Relaxed crystal structures

Cs2NaI3 (Pnma), relaxed in HSEsol:
{"group": "Pnma", "cell": {"a": 14.453, "b": 5.188, "c": 15.467}, "sites": [["Cs", "4c", 0.1704, 0.25, 0.4924], ["Cs", "4c", 0.5116, 0.25, 0.6719], ["Na", "4c", 0.2496, 0.25, 0.2101], ["I", "4c", 0.1335, 0.25, 0.0509], ["I", "4c", 0.4466, 0.25, 0.1454], ["I", "4c", 0.2819, 0.25, 0.8067]]}

Cs2RbI3 (Immm), relaxed in HSEsol:
{"group": "Immm", "cell": {"a": 5.325, "b": 16.021, "c": 7.562}, "sites": [["Rb", "2a", 0, 0, 0], ["Cs", "4g", 0, 0.3317, 0], ["I", "2c", 0.5, 0.5, 0], ["I", "4h", 0, 0.3414, 0.5]]}

Cs2RbI3 (P-3m1), relaxed in HSEsol:
{"group": "P-3m1", "cell": {"a": 6.305, "c": 7.808}, "sites": [["Rb", "1a", 0, 0, 0], ["Cs", "2d", "1/3", "2/3", 0.6661], ["I", "1b", 0, 0, 0.5], ["I", "2d", "1/3", "2/3", 0.1607]]}

Cs2RbI3 (C2/m), relaxed in HSEsol:
{"group": "C2/m", "cell": {"a": 9.263, "b": 15.991, "c": 9.266, "beta": 109.75}, "sites": [["Rb", "4g", 0, 0.1672, 0], ["Cs", "2b", 0, 0.5, 0], ["Cs", "2c", 0, 0, 0.5], ["Cs", "4h", 0, 0.6645, 0.5], ["I", "4i", 0.2384, 0, 0.2398], ["I", "8j", 0.2512, 0.3293, 0.2418]]}

Cs2RbI3 (Cmcm), relaxed in HSEsol:
{"group": "Cmcm", "cell": {"a": 14.11, "b": 13.829, "c": 5.964}, "sites": [["Rb", "4c", 0, 0.3874, 0.25], ["Cs", "8g", 0.3312, 0.3865, 0.25], ["I", "4c", 0, 0.1215, 0.25], ["I", "8g", 0.3406, 0.1147, 0.25]]}

Cs2KI3 (C2/m), relaxed in HSEsol:
{"group": "C2/m", "cell": {"a": 9.136, "b": 15.774, "c": 9.156, "beta": 109.73}, "sites": [["K", "4g", 0, 0.1675, 0], ["Cs", "2b", 0, 0.5, 0], ["Cs", "2c", 0, 0, 0.5], ["Cs", "4h", 0, 0.6624, 0.5], ["I", "4i", 0.2295, 0, 0.2315], ["I", "8j", 0.252, 0.3263, 0.2349]]}

Cs2RbI3 (P63/mcm), relaxed in HSEsol:
{"group": "P6_3/mcm", "cell": {"a": 8.995, "c": 9.164}, "sites": [["Rb", "2b", 0, 0, 0], ["Cs", "4d", "1/3", "2/3", 0], ["I", "6g", 0.3197, 0, 0.25]]}

CsRb2I3 (Immm), relaxed in HSEsol:
{"group": "Immm", "cell": {"a": 5.243, "b": 15.767, "c": 7.451}, "sites": [["Cs", "2a", 0, 0, 0], ["Rb", "4g", 0, 0.3344, 0], ["I", "2c", 0.5, 0.5, 0], ["I", "4h", 0, 0.3256, 0.5]]}

Rb2CuI3 (Pnma), relaxed in HSEsol:
{"group": "Pnma", "cell": {"a": 13.882, "b": 4.61, "c": 14.494}, "sites": [["Rb", "4c", 0.1772, 0.25, 0.4775], ["Rb", "4c", 0.5145, 0.25, 0.6774], ["Cu", "4c", 0.2566, 0.25, 0.1874], ["I", "4c", 0.1347, 0.25, 0.0508], ["I", "4c", 0.4369, 0.25, 0.136], ["I", "4c", 0.2737, 0.25, 0.7796]]}

Tl2AgI3 (R-3), relaxed in HSEsol:
{"group": "R-3", "cell": {"a": 10.379, "c": 19.584}, "sites": [["Tl", "18f", 0.2588, 0.298, 0.4093], ["Ag", "3a", 0, 0, 0], ["Ag", "6c", 0, 0, 0.1556], ["I", "18f", 0.2462, 0.0024, 0.0891], ["I", "6c", 0, 0, 0.2959], ["I", "3b", 0, 0, 0.5]]}

Cs2RbI3 (P-3m1), relaxed in HSEsol:
{"group": "P-3m1", "cell": {"a": 5.329, "c": 13.089}, "sites": [["Rb", "1a", 0, 0, 0], ["Cs", "2d", "1/3", "2/3", 0.6724], ["I", "1b", 0, 0, 0.5], ["I", "2d", "1/3", "2/3", 0.155]]}

Cs2RbI3 (P4/mmm), relaxed in HSEsol:
{"group": "P4/mmm", "cell": {"a": 4.469, "c": 13.417}, "sites": [["Rb", "1a", 0, 0, 0], ["Cs", "2g", 0, 0, 0.3305], ["I", "1d", 0.5, 0.5, 0.5], ["I", "2h", 0.5, 0.5, 0.1599]]}
